Crystal record: MgHf2N3I (P4/mmm)

The formula and the starting structure were drawn at random, so another structure may well be more stable.

Method
PBE: plane-wave DFT (Quantum ESPRESSO), gave the structure
PET-OMat-S: machine-learned potential, relaxed for itself

Computing times, on virtual CPUs of a shared server
Method | k-points | One run
PBE (Quantum ESPRESSO) | 11×11×3 | 1.9 min on 2 CPUs
PET-OMat-S | n/a | under 1 s on 1 CPU
One run is the wall time to compute the 7-atom cell from scratch, at fixed geometry with those k-points, plus any analysis of its bands, orbitals and charges, which differs between methods.

The formation energy's elemental references include the I2 molecule. The density of states is a broadened average over interpolated bands, and can be 20% or more from the value at the Fermi level itself.

Structure
{"space_group": "P4/mmm (No. 123)", "abc_angstrom": [3.174, 3.174, 10.614], "angles": [90, 90, 90], "sites": [["N", "2h", 0.5, 0.5, 0.2933], ["N", "1b", 0, 0, 0.5], ["Mg", "1d", 0.5, 0.5, 0.5], ["I", "1a", 0, 0, 0], ["Hf", "2g", 0, 0, 0.3009]]}

Stability
At 0 K, PET-OMat-S finds no imaginary vibration in a supercell of 28 atoms.

Properties
Method | Formation energy (eV/atom) | Volume per atom (Å³) | Bulk modulus (GPa) | Density of states at E_F (states/eV per atom)
PBE | −1.251 | 15.28 | n/a | 0.22
PET-OMat-S | −1.317 | 15.13 | 114 | n/a

It has no band gap in PBE, and the states at the Fermi level are mainly Hf d and I p.